Relaxed structures from a DFT study of Al substituting for Si at the coincidence interface of tetragonal MoSi2(110) with Ti-terminated TiN(111)

They can include metastable forms and reference structures, such as a clean host or a free molecule. Learned potentials proposed many of the starting structures, and made any amorphous part.

A periodic cell (AlMo24N27Si47Ti36), relaxed in r2SCAN with the first 30 atoms held:
135
Lattice="9.0347 0 0 4.4959 7.8367 0 1.122 0.6498 23.1592" pbc="T T T"
N 4.575 0.824 18.735
N 7.619 0.826 18.731
N 10.599 6.022 18.735
N 1.582 0.815 18.808
N 3.077 3.427 18.798
N 6.093 3.426 18.796
N 9.101 3.43 18.808
N 4.576 6.045 18.796
N 7.597 6.046 18.795
Ti 10.593 7.781 19.708
Ti 4.598 2.538 19.904
Ti 7.581 2.529 19.942
Ti 9.111 5.201 19.949
Ti 12.098 5.189 19.904
Ti 7.618 7.779 19.949
Ti 13.574 7.781 19.942
Ti 10.602 2.553 20.034
Ti 6.102 5.18 20.008
Si 3.794 1.314 22.154
Si 8.425 1.292 22.162
Si 6.063 2.586 22.18
Si 10.635 5.101 22.154
Si 12.868 6.437 22.18
Si 8.304 6.455 22.191
Mo 10.596 7.782 22.228
Mo 3.839 3.869 22.322
Mo 8.341 3.868 22.303
Mo 6.079 7.775 22.303
Si 10.629 2.568 22.502
Si 6.068 5.16 22.481
Mo 3.843 1.248 1.337
Si 6.099 2.56 1.349
Si 8.346 3.867 1.348
Mo 10.602 5.177 1.337
Si 3.828 6.481 1.349
Si 8.355 6.485 1.3
Si 6.08 7.78 1.348
Si 10.588 7.778 1.293
Mo 8.342 1.244 1.379
Si 1.603 2.574 1.416
Si 3.813 3.854 1.409
Mo 6.104 5.181 1.377
Si 2.728 0.601 3.617
Si 7.229 0.6 3.623
Si 4.954 1.891 3.616
Si 9.467 1.896 3.63
Mo 2.705 3.212 3.626
Mo 7.22 3.211 3.621
Si 4.979 4.529 3.638
Si 9.486 4.532 3.617
Si 7.207 5.82 3.632
Si 11.713 5.821 3.616
Mo 4.951 7.129 3.621
Mo 9.467 7.128 3.606
Mo 8.353 1.25 5.869
Mo 3.835 1.252 5.875
Si 6.104 2.569 5.896
Si 10.625 2.566 5.88
Si 3.828 3.861 5.883
Si 8.332 3.861 5.898
Mo 6.086 5.17 5.891
Mo 10.603 5.166 5.875
Si 8.345 6.478 5.873
Si 12.873 6.479 5.896
Si 6.068 7.769 5.898
Si 10.575 7.769 5.87
Si 7.243 0.606 8.1
Si 9.455 1.887 8.09
Mo 2.711 3.214 8.113
Mo 9.467 7.127 8.091
Si 2.72 0.586 8.179
Si 4.958 1.904 8.16
Mo 7.218 3.207 8.163
Si 4.96 4.517 8.208
Si 9.471 4.53 8.179
Si 7.188 5.807 8.209
Si 11.728 5.815 8.16
Mo 4.948 7.127 8.162
Si 10.586 2.542 10.161
Si 10.583 7.773 10.179
Mo 8.338 1.24 10.352
Mo 3.836 1.281 10.375
Mo 6.028 5.134 10.435
Mo 10.628 5.152 10.375
Si 6.117 2.518 10.483
Si 3.76 3.822 10.499
Si 8.389 3.811 10.531
Al 8.344 6.477 10.46
Si 12.838 6.515 10.484
Si 6.054 7.842 10.531
Ti 10.625 2.566 12.637
Ti 4.614 2.595 12.731
Ti 12.154 5.174 12.731
Ti 10.578 7.772 12.654
Ti 7.592 2.574 12.77
Ti 9.09 5.158 12.755
Ti 7.571 7.782 12.754
Ti 13.618 7.769 12.77
Ti 6.105 5.182 12.96
N 3.087 1.695 13.874
N 6.095 1.692 13.875
N 9.113 1.691 13.878
N 4.581 4.299 13.945
N 7.615 4.292 13.944
N 10.614 4.299 13.874
N 6.085 6.934 13.944
N 9.087 6.908 13.877
N 12.107 6.909 13.876
Ti 4.604 0.816 15.043
Ti 10.606 6.051 15.043
Ti 1.577 0.82 15.101
Ti 7.595 0.812 15.053
Ti 3.086 3.433 15.083
Ti 6.092 3.414 15.133
Ti 9.104 3.424 15.1
Ti 4.566 6.05 15.133
Ti 7.611 6.054 15.138
N 4.573 2.56 16.337
N 7.619 2.559 16.34
N 10.614 2.56 16.34
N 9.109 5.157 16.34
N 12.103 5.156 16.337
N 7.578 7.799 16.34
N 10.595 7.782 16.299
N 13.619 7.8 16.34
N 6.092 5.174 16.378
Ti 6.101 1.705 17.541
Ti 9.076 6.902 17.544
Ti 12.122 6.908 17.541
Ti 3.088 1.689 17.579
Ti 9.104 1.685 17.59
Ti 4.593 4.305 17.62
Ti 7.59 4.301 17.635
Ti 10.61 4.302 17.579
Ti 6.08 6.908 17.635

A periodic cell (AlMo24N27Si47Ti36), relaxed in r2SCAN with the first 30 atoms held:
135
Lattice="9.0347 0 0 4.4959 7.8367 0 1.122 0.6498 23.1592" pbc="T T T"
N 4.575 0.824 18.735
N 7.619 0.826 18.731
N 10.599 6.022 18.735
N 1.582 0.815 18.808
N 3.077 3.427 18.798
N 6.093 3.426 18.796
N 9.101 3.43 18.808
N 4.576 6.045 18.796
N 7.597 6.046 18.795
Ti 10.593 7.781 19.708
Ti 4.598 2.538 19.904
Ti 7.581 2.529 19.942
Ti 9.111 5.201 19.949
Ti 12.098 5.189 19.904
Ti 7.618 7.779 19.949
Ti 13.574 7.781 19.942
Ti 10.602 2.553 20.034
Ti 6.102 5.18 20.008
Si 3.794 1.314 22.154
Si 8.425 1.292 22.162
Si 6.063 2.586 22.18
Si 10.635 5.101 22.154
Si 12.868 6.437 22.18
Si 8.304 6.455 22.191
Mo 10.596 7.782 22.228
Mo 3.839 3.869 22.322
Mo 8.341 3.868 22.303
Mo 6.079 7.775 22.303
Si 10.629 2.568 22.502
Si 6.068 5.16 22.481
Mo 3.846 1.249 1.338
Si 6.102 2.562 1.35
Si 8.349 3.868 1.347
Mo 10.605 5.178 1.338
Si 3.831 6.482 1.349
Si 8.358 6.486 1.3
Si 6.082 7.781 1.348
Si 10.591 7.779 1.293
Mo 8.345 1.246 1.38
Si 1.606 2.576 1.417
Si 3.816 3.855 1.408
Mo 6.107 5.183 1.377
Si 2.733 0.603 3.617
Si 7.233 0.602 3.621
Si 4.96 1.894 3.616
Si 9.472 1.898 3.629
Mo 2.711 3.215 3.626
Mo 7.227 3.212 3.623
Si 4.985 4.532 3.639
Si 9.491 4.535 3.617
Si 7.213 5.823 3.634
Si 11.719 5.823 3.616
Mo 4.955 7.134 3.623
Mo 9.472 7.131 3.607
Mo 3.845 1.252 5.876
Mo 8.359 1.253 5.874
Si 6.109 2.576 5.895
Si 10.634 2.571 5.874
Si 3.839 3.868 5.888
Si 8.338 3.868 5.899
Mo 6.097 5.176 5.888
Mo 10.608 5.175 5.876
Si 8.355 6.483 5.879
Si 12.883 6.48 5.895
Si 6.078 7.77 5.898
Si 10.58 7.772 5.87
Si 7.249 0.61 8.104
Si 9.446 1.882 8.074
Mo 2.751 3.237 8.082
Mo 9.456 7.12 8.124
Si 2.717 0.618 8.182
Si 4.97 1.905 8.159
Mo 7.222 3.222 8.167
Si 4.975 4.525 8.214
Si 9.497 4.511 8.182
Si 7.21 5.819 8.206
Si 11.735 5.825 8.159
Mo 4.963 7.122 8.167
Al 10.586 2.54 10.146
Si 10.614 7.791 10.188
Mo 3.883 1.23 10.376
Mo 8.314 1.226 10.354
Mo 6.087 5.168 10.442
Mo 10.608 5.217 10.376
Si 6.121 2.534 10.488
Si 3.744 3.813 10.503
Si 8.393 3.797 10.518
Si 8.372 6.493 10.477
Si 12.854 6.51 10.488
Si 6.044 7.85 10.518
Ti 4.604 2.584 12.728
Ti 10.617 2.563 12.696
Ti 9.067 5.175 12.722
Ti 12.139 5.172 12.729
Ti 7.573 7.755 12.721
Ti 10.582 7.775 12.67
Ti 7.587 2.574 12.768
Ti 13.615 7.766 12.767
Ti 6.088 5.173 12.965
N 3.087 1.685 13.87
N 6.092 1.693 13.876
N 9.106 1.687 13.879
N 4.569 4.292 13.942
N 7.609 4.293 13.94
N 10.604 4.304 13.87
N 6.083 6.93 13.939
N 9.083 6.906 13.874
N 12.107 6.907 13.876
Ti 4.595 0.817 15.041
Ti 10.602 6.044 15.042
Ti 1.578 0.813 15.1
Ti 7.598 0.814 15.056
Ti 3.084 3.432 15.09
Ti 6.086 3.409 15.133
Ti 9.098 3.429 15.1
Ti 4.558 6.047 15.133
Ti 7.609 6.053 15.132
N 4.569 2.558 16.338
N 7.617 2.559 16.341
N 10.61 2.558 16.338
N 9.106 5.156 16.339
N 12.099 5.155 16.338
N 7.576 7.797 16.339
N 10.592 7.78 16.298
N 13.617 7.798 16.341
N 6.089 5.173 16.376
Ti 6.1 1.704 17.54
Ti 9.075 6.901 17.541
Ti 12.121 6.907 17.54
Ti 3.087 1.688 17.581
Ti 9.103 1.685 17.592
Ti 4.591 4.305 17.62
Ti 7.589 4.3 17.634
Ti 10.608 4.302 17.581
Ti 6.079 6.907 17.634

A periodic cell (AlMo24N27Si47Ti36), relaxed in r2SCAN with the first 30 atoms held:
135
Lattice="9.0347 0 0 4.4959 7.8367 0 1.122 0.6498 23.1592" pbc="T T T"
N 4.575 0.824 18.735
N 7.619 0.826 18.731
N 10.599 6.022 18.735
N 1.582 0.815 18.808
N 3.077 3.427 18.798
N 6.093 3.426 18.796
N 9.101 3.43 18.808
N 4.576 6.045 18.796
N 7.597 6.046 18.795
Ti 10.593 7.781 19.708
Ti 4.598 2.538 19.904
Ti 7.581 2.529 19.942
Ti 9.111 5.201 19.949
Ti 12.098 5.189 19.904
Ti 7.618 7.779 19.949
Ti 13.574 7.781 19.942
Ti 10.602 2.553 20.034
Ti 6.102 5.18 20.008
Si 3.794 1.314 22.154
Si 8.425 1.292 22.162
Si 6.063 2.586 22.18
Si 10.635 5.101 22.154
Si 12.868 6.437 22.18
Si 8.304 6.455 22.191
Mo 10.596 7.782 22.228
Mo 3.839 3.869 22.322
Mo 8.341 3.868 22.303
Mo 6.079 7.775 22.303
Si 10.629 2.568 22.502
Si 6.068 5.16 22.481
Mo 3.848 1.251 1.337
Si 6.104 2.563 1.349
Si 8.351 3.869 1.348
Mo 10.607 5.18 1.337
Si 3.833 6.484 1.349
Si 8.36 6.487 1.3
Si 6.085 7.782 1.348
Si 10.593 7.781 1.293
Mo 8.347 1.247 1.38
Si 1.609 2.577 1.416
Si 3.818 3.857 1.409
Mo 6.109 5.184 1.376
Si 2.738 0.607 3.618
Si 7.238 0.605 3.625
Si 4.965 1.897 3.615
Si 9.476 1.901 3.629
Mo 2.715 3.218 3.626
Mo 7.23 3.217 3.621
Si 4.989 4.535 3.639
Si 9.496 4.537 3.618
Si 7.217 5.826 3.631
Si 11.724 5.827 3.614
Mo 4.961 7.135 3.621
Mo 9.477 7.134 3.606
Mo 3.852 1.259 5.875
Mo 8.364 1.257 5.869
Si 6.116 2.577 5.899
Si 10.637 2.574 5.879
Si 3.844 3.872 5.882
Si 8.344 3.868 5.893
Mo 6.1 5.179 5.891
Mo 10.616 5.179 5.875
Si 8.361 6.488 5.873
Si 12.886 6.487 5.899
Si 6.08 7.777 5.894
Si 10.588 7.778 5.87
Si 7.263 0.619 8.096
Si 9.474 1.9 8.095
Mo 2.716 3.218 8.091
Mo 9.471 7.131 8.115
Si 2.729 0.603 8.161
Si 4.968 1.921 8.177
Mo 7.236 3.219 8.163
Si 4.993 4.537 8.215
Si 9.489 4.531 8.161
Si 7.222 5.828 8.201
Si 11.746 5.817 8.177
Mo 4.966 7.139 8.162
Si 10.635 2.572 10.165
Si 10.632 7.803 10.177
Mo 3.865 1.22 10.375
Mo 8.363 1.256 10.352
Mo 6.153 5.208 10.432
Mo 10.589 5.209 10.375
Si 6.126 2.551 10.503
Si 8.415 3.804 10.512
Al 3.813 3.854 10.478
Si 8.395 6.508 10.469
Si 12.869 6.508 10.504
Si 6.06 7.869 10.512
Ti 10.62 2.563 12.634
Ti 9.058 5.174 12.723
Ti 7.568 7.747 12.723
Ti 10.576 7.771 12.657
Ti 4.609 2.561 12.761
Ti 7.596 2.575 12.772
Ti 12.122 5.188 12.762
Ti 13.621 7.773 12.771
Ti 6.071 5.163 12.957
N 3.081 1.682 13.871
N 6.095 1.686 13.881
N 9.11 1.689 13.881
N 4.56 4.287 13.948
N 7.603 4.292 13.939
N 10.599 4.3 13.871
N 6.079 6.923 13.939
N 9.081 6.905 13.875
N 12.102 6.913 13.881
Ti 4.595 0.808 15.046
Ti 10.594 6.048 15.047
Ti 1.578 0.817 15.095
Ti 7.591 0.81 15.056
Ti 3.08 3.43 15.087
Ti 6.081 3.412 15.136
Ti 9.101 3.428 15.095
Ti 4.558 6.042 15.137
Ti 7.603 6.049 15.128
N 4.567 2.556 16.34
N 7.616 2.559 16.34
N 10.607 2.556 16.338
N 9.103 5.155 16.338
N 12.097 5.154 16.34
N 7.574 7.794 16.338
N 10.591 7.78 16.301
N 13.617 7.798 16.34
N 6.088 5.172 16.377
Ti 6.1 1.704 17.543
Ti 9.075 6.901 17.543
Ti 12.121 6.908 17.542
Ti 3.085 1.688 17.579
Ti 9.102 1.685 17.591
Ti 4.59 4.304 17.622
Ti 7.588 4.3 17.634
Ti 10.607 4.301 17.579
Ti 6.079 6.907 17.634

A periodic cell (AlMo24N27Si47Ti36), relaxed in r2SCAN with the first 30 atoms held:
135
Lattice="9.0347 0 0 4.4959 7.8367 0 1.122 0.6498 23.1592" pbc="T T T"
N 4.575 0.824 18.735
N 7.619 0.826 18.731
N 10.599 6.022 18.735
N 1.582 0.815 18.808
N 3.077 3.427 18.798
N 6.093 3.426 18.796
N 9.101 3.43 18.808
N 4.576 6.045 18.796
N 7.597 6.046 18.795
Ti 10.593 7.781 19.708
Ti 4.598 2.538 19.904
Ti 7.581 2.529 19.942
Ti 9.111 5.201 19.949
Ti 12.098 5.189 19.904
Ti 7.618 7.779 19.949
Ti 13.574 7.781 19.942
Ti 10.602 2.553 20.034
Ti 6.102 5.18 20.008
Si 3.794 1.314 22.154
Si 8.425 1.292 22.162
Si 6.063 2.586 22.18
Si 10.635 5.101 22.154
Si 12.868 6.437 22.18
Si 8.304 6.455 22.191
Mo 10.596 7.782 22.228
Mo 3.839 3.869 22.322
Mo 8.341 3.868 22.303
Mo 6.079 7.775 22.303
Si 10.629 2.568 22.502
Si 6.068 5.16 22.481
Mo 3.845 1.245 1.337
Si 6.101 2.557 1.349
Si 8.348 3.864 1.348
Mo 10.604 5.174 1.337
Si 3.83 6.478 1.348
Si 8.357 6.482 1.3
Si 6.082 7.777 1.348
Si 10.59 7.775 1.294
Mo 8.344 1.242 1.379
Si 1.605 2.572 1.417
Si 3.815 3.851 1.409
Mo 6.106 5.179 1.377
Si 2.732 0.595 3.616
Si 7.233 0.594 3.624
Si 4.958 1.886 3.614
Si 9.471 1.89 3.63
Mo 2.709 3.206 3.627
Mo 7.225 3.205 3.619
Si 4.983 4.524 3.64
Si 9.489 4.526 3.616
Si 7.211 5.814 3.633
Si 11.717 5.816 3.613
Mo 4.954 7.125 3.619
Mo 9.47 7.124 3.608
Mo 3.841 1.244 5.878
Mo 8.357 1.243 5.87
Si 6.109 2.563 5.893
Si 10.628 2.559 5.883
Si 3.833 3.856 5.884
Si 8.334 3.854 5.894
Mo 6.092 5.162 5.887
Mo 10.606 5.16 5.873
Si 8.35 6.47 5.879
Si 12.878 6.469 5.894
Si 6.073 7.76 5.893
Si 10.578 7.76 5.871
Si 7.249 0.6 8.097
Si 9.463 1.865 8.106
Mo 2.719 3.214 8.121
Mo 7.227 3.204 8.148
Mo 4.94 7.102 8.131
Mo 9.457 7.104 8.125
Si 2.722 0.591 8.168
Si 4.968 1.894 8.155
Si 4.971 4.507 8.209
Si 9.479 4.51 8.159
Si 7.198 5.811 8.228
Si 11.732 5.809 8.158
Si 10.599 2.535 10.167
Si 10.619 7.781 10.18
Mo 3.883 1.248 10.365
Mo 8.311 1.252 10.357
Mo 6.087 5.095 10.441
Mo 10.609 5.169 10.369
Si 6.124 2.513 10.479
Si 3.766 3.814 10.501
Si 8.398 3.795 10.511
Si 8.374 6.498 10.494
Si 12.871 6.516 10.499
Al 6.072 7.813 10.488
Ti 10.623 2.557 12.633
Ti 4.614 2.595 12.731
Ti 9.075 5.17 12.727
Ti 12.142 5.17 12.731
Ti 10.586 7.777 12.659
Ti 7.586 2.587 12.765
Ti 7.599 7.763 12.757
Ti 13.601 7.777 12.795
Ti 6.091 5.198 12.958
N 3.09 1.693 13.87
N 6.096 1.697 13.876
N 9.109 1.696 13.88
N 4.574 4.3 13.942
N 7.61 4.303 13.939
N 10.608 4.302 13.869
N 9.094 6.909 13.883
N 12.104 6.91 13.882
N 6.087 6.943 13.95
Ti 4.606 0.824 15.047
Ti 10.605 6.052 15.042
Ti 1.581 0.821 15.1
Ti 7.591 0.82 15.06
Ti 3.083 3.433 15.082
Ti 6.088 3.419 15.13
Ti 9.104 3.43 15.093
Ti 4.564 6.052 15.136
Ti 7.607 6.057 15.136
N 4.572 2.562 16.337
N 7.618 2.563 16.339
N 10.612 2.563 16.338
N 9.107 5.158 16.339
N 12.101 5.156 16.337
N 7.579 7.801 16.341
N 10.594 7.783 16.301
N 13.618 7.802 16.343
N 6.091 5.176 16.378
Ti 6.101 1.706 17.542
Ti 9.076 6.903 17.543
Ti 12.122 6.909 17.543
Ti 3.087 1.69 17.58
Ti 9.105 1.687 17.59
Ti 4.592 4.305 17.619
Ti 7.59 4.3 17.634
Ti 10.609 4.303 17.579
Ti 6.08 6.909 17.635

A periodic cell (AlMo24N27Si47Ti36), relaxed in r2SCAN with the first 30 atoms held:
135
Lattice="9.0347 0 0 4.4959 7.8367 0 1.122 0.6498 23.1592" pbc="T T T"
N 4.575 0.824 18.735
N 7.619 0.826 18.731
N 10.599 6.022 18.735
N 1.582 0.815 18.808
N 3.077 3.427 18.798
N 6.093 3.426 18.796
N 9.101 3.43 18.808
N 4.576 6.045 18.796
N 7.597 6.046 18.795
Ti 10.593 7.781 19.708
Ti 4.598 2.538 19.904
Ti 7.581 2.529 19.942
Ti 9.111 5.201 19.949
Ti 12.098 5.189 19.904
Ti 7.618 7.779 19.949
Ti 13.574 7.781 19.942
Ti 10.602 2.553 20.034
Ti 6.102 5.18 20.008
Si 3.794 1.314 22.154
Si 8.425 1.292 22.162
Si 6.063 2.586 22.18
Si 10.635 5.101 22.154
Si 12.868 6.437 22.18
Si 8.304 6.455 22.191
Mo 10.596 7.782 22.228
Mo 3.839 3.869 22.322
Mo 8.341 3.868 22.303
Mo 6.079 7.775 22.303
Si 10.629 2.568 22.502
Si 6.068 5.16 22.481
Mo 3.848 1.248 1.337
Si 6.104 2.56 1.349
Si 8.351 3.866 1.348
Mo 10.607 5.177 1.337
Si 3.834 6.481 1.349
Si 8.36 6.484 1.3
Si 6.085 7.779 1.347
Si 10.594 7.778 1.293
Mo 8.347 1.244 1.38
Si 1.609 2.574 1.417
Si 3.818 3.854 1.409
Mo 6.11 5.181 1.377
Si 2.738 0.601 3.616
Si 7.239 0.599 3.624
Si 4.965 1.891 3.614
Si 9.477 1.895 3.631
Mo 2.715 3.213 3.628
Mo 7.231 3.21 3.62
Si 4.989 4.529 3.64
Si 9.496 4.532 3.616
Si 7.216 5.819 3.634
Si 11.724 5.821 3.614
Mo 4.961 7.13 3.62
Mo 9.477 7.128 3.608
Mo 8.365 1.25 5.87
Mo 3.851 1.252 5.873
Si 6.116 2.57 5.896
Si 10.641 2.565 5.881
Si 3.844 3.863 5.89
Si 8.342 3.86 5.891
Mo 6.1 5.168 5.887
Mo 10.616 5.168 5.879
Si 8.359 6.48 5.874
Si 12.887 6.476 5.895
Si 6.082 7.767 5.894
Si 10.589 7.771 5.872
Si 7.274 0.599 8.111
Si 9.472 1.89 8.092
Mo 2.736 3.213 8.125
Mo 7.23 3.207 8.149
Mo 4.988 7.131 8.131
Mo 9.464 7.121 8.123
Si 2.728 0.595 8.159
Si 4.975 1.903 8.158
Si 4.98 4.531 8.239
Si 9.488 4.516 8.156
Si 7.22 5.812 8.203
Si 11.737 5.816 8.167
Si 10.601 2.541 10.164
Si 10.627 7.783 10.181
Mo 3.855 1.24 10.368
Mo 8.363 1.285 10.357
Mo 6.163 5.134 10.446
Mo 10.586 5.15 10.365
Si 6.13 2.524 10.482
Si 3.761 3.828 10.526
Si 8.405 3.799 10.508
Si 8.391 6.493 10.469
Al 12.87 6.478 10.474
Si 6.038 7.841 10.525
Ti 10.617 2.562 12.638
Ti 4.604 2.579 12.732
Ti 9.053 5.176 12.725
Ti 7.574 7.753 12.72
Ti 10.596 7.766 12.652
Ti 7.581 2.588 12.766
Ti 12.119 5.153 12.765
Ti 13.622 7.792 12.795
Ti 6.069 5.183 12.964
N 3.084 1.685 13.867
N 6.093 1.69 13.874
N 9.108 1.698 13.885
N 4.563 4.288 13.947
N 7.6 4.299 13.943
N 10.596 4.297 13.875
N 6.083 6.935 13.944
N 9.086 6.908 13.872
N 12.107 6.907 13.88
Ti 4.598 0.814 15.037
Ti 10.6 6.05 15.043
Ti 1.582 0.819 15.102
Ti 7.59 0.812 15.055
Ti 3.081 3.426 15.091
Ti 6.08 3.414 15.133
Ti 9.098 3.43 15.094
Ti 4.556 6.048 15.14
Ti 7.603 6.055 15.132
N 4.568 2.557 16.338
N 7.614 2.561 16.34
N 10.607 2.56 16.34
N 9.103 5.158 16.339
N 12.097 5.154 16.34
N 7.576 7.798 16.339
N 10.59 7.782 16.299
N 13.616 7.801 16.342
N 6.088 5.173 16.378
Ti 6.099 1.706 17.541
Ti 9.074 6.902 17.542
Ti 12.12 6.908 17.543
Ti 3.086 1.688 17.579
Ti 9.103 1.685 17.59
Ti 4.59 4.306 17.621
Ti 7.588 4.301 17.634
Ti 10.607 4.301 17.58
Ti 6.078 6.908 17.635

A slab (AlMo24N27Si47Ti36, net moment 5.3 μB), relaxed in r2SCAN with the first 30 atoms held:
135
Lattice="9.0347 0 0 4.4959 7.8367 0 0 0 33.79" pbc="T T F"
N 1.582 0.814 12.535
N 4.575 0.823 12.461
N 7.62 0.825 12.458
N 3.077 3.426 12.525
N 6.094 3.425 12.522
N 9.102 3.429 12.535
N 4.577 6.044 12.522
N 7.598 6.045 12.522
N 10.599 6.021 12.461
Ti 10.594 7.78 13.434
Ti 4.599 2.537 13.63
Ti 3.063 5.188 13.63
Ti 7.581 2.528 13.669
Ti 6.103 5.179 13.734
Ti 9.111 5.2 13.676
Ti 4.539 7.78 13.669
Ti 7.618 7.778 13.676
Ti 1.567 2.552 13.761
Si 3.794 1.313 15.881
Si 8.425 1.291 15.889
Si 6.064 2.585 15.906
Si 10.635 5.1 15.881
Si 3.833 6.436 15.906
Si 8.305 6.454 15.917
Mo 3.84 3.868 16.049
Mo 8.342 3.867 16.03
Mo 6.08 7.774 16.03
Mo 10.596 7.781 15.954
Si 1.594 2.567 16.229
Si 6.069 5.159 16.208
Ti 1.579 2.559 6.502
Ti 4.592 2.563 6.504
Ti 7.603 2.562 6.503
Ti 3.082 5.17 6.504
Ti 6.09 5.171 6.505
Ti 9.098 5.17 6.503
Ti 4.58 7.781 6.503
Ti 7.586 7.781 6.503
Ti 10.6 7.784 6.504
N 3.084 1.689 7.61
N 6.099 1.69 7.606
N 9.113 1.689 7.611
N 4.586 4.3 7.612
N 7.597 4.3 7.613
N 10.608 4.297 7.61
N 6.084 6.912 7.613
N 9.094 6.911 7.607
N 12.109 6.911 7.606
Ti 1.583 0.816 8.828
Ti 4.592 0.818 8.804
Ti 7.609 0.818 8.805
Ti 3.081 3.429 8.822
Ti 6.093 3.43 8.821
Ti 9.104 3.43 8.828
Ti 4.581 6.041 8.821
Ti 7.59 6.04 8.822
Ti 10.603 6.038 8.804
N 10.598 7.782 10.044
N 1.576 2.557 10.074
N 4.58 2.564 10.066
N 7.611 2.565 10.068
N 3.078 5.159 10.066
N 6.091 5.172 10.086
N 9.097 5.159 10.066
N 4.586 7.787 10.068
N 7.576 7.786 10.066
Ti 3.087 1.688 11.317
Ti 6.101 1.704 11.27
Ti 9.103 1.684 11.323
Ti 4.595 4.305 11.336
Ti 10.609 4.3 11.317
Ti 9.075 6.9 11.271
Ti 12.122 6.906 11.27
Ti 7.588 4.3 11.351
Ti 6.08 6.904 11.351
Si 2.71 0.593 18.235
Si 7.218 0.592 18.183
Mo 4.967 1.898 18.224
Si 7.223 3.209 18.235
Si 9.472 4.518 18.234
Mo 11.727 5.826 18.223
Si 4.952 7.131 18.237
Si 9.48 7.135 18.189
Mo 9.466 1.894 18.267
Si 2.726 3.223 18.307
Si 4.937 4.504 18.297
Mo 7.229 5.831 18.264
Si 3.851 1.25 20.506
Si 8.356 1.25 20.522
Si 1.559 2.546 20.527
Si 6.082 2.543 20.502
Mo 3.83 3.863 20.517
Mo 8.347 3.863 20.505
Si 6.1 5.178 20.527
Si 10.612 5.182 20.504
Si 3.809 6.474 20.502
Si 8.337 6.474 20.52
Mo 6.077 7.78 20.506
Mo 10.596 7.78 20.497
Si 2.698 0.59 22.786
Si 7.218 0.592 22.777
Mo 4.963 1.904 22.761
Mo 9.479 1.901 22.767
Si 2.71 3.212 22.781
Si 7.226 3.213 22.768
Si 4.954 4.514 22.787
Si 9.466 4.511 22.767
Mo 7.213 5.823 22.767
Mo 11.733 5.822 22.766
Si 4.958 7.133 22.781
Si 9.479 7.136 22.77
Si 6.077 2.548 25.041
Mo 3.834 3.861 25.015
Mo 8.344 3.86 24.988
Si 10.619 5.178 25.034
Mo 6.093 7.79 25.011
Mo 10.596 7.785 25.014
Si 3.848 1.257 25.056
Si 8.378 1.252 25.083
Si 1.556 2.55 25.056
Si 6.1 5.19 25.084
Si 3.805 6.465 25.081
Si 8.328 6.463 25.055
Mo 4.96 1.901 27.202
Mo 9.474 1.975 27.235
Si 9.456 4.504 27.212
Mo 7.272 5.78 27.235
Mo 11.674 5.79 27.22
Si 2.656 0.566 27.316
Si 7.198 0.568 27.31
Si 2.739 3.204 27.27
Si 7.223 3.211 27.254
Si 4.917 4.505 27.311
Si 9.481 7.162 27.268
Al 4.954 7.13 27.411
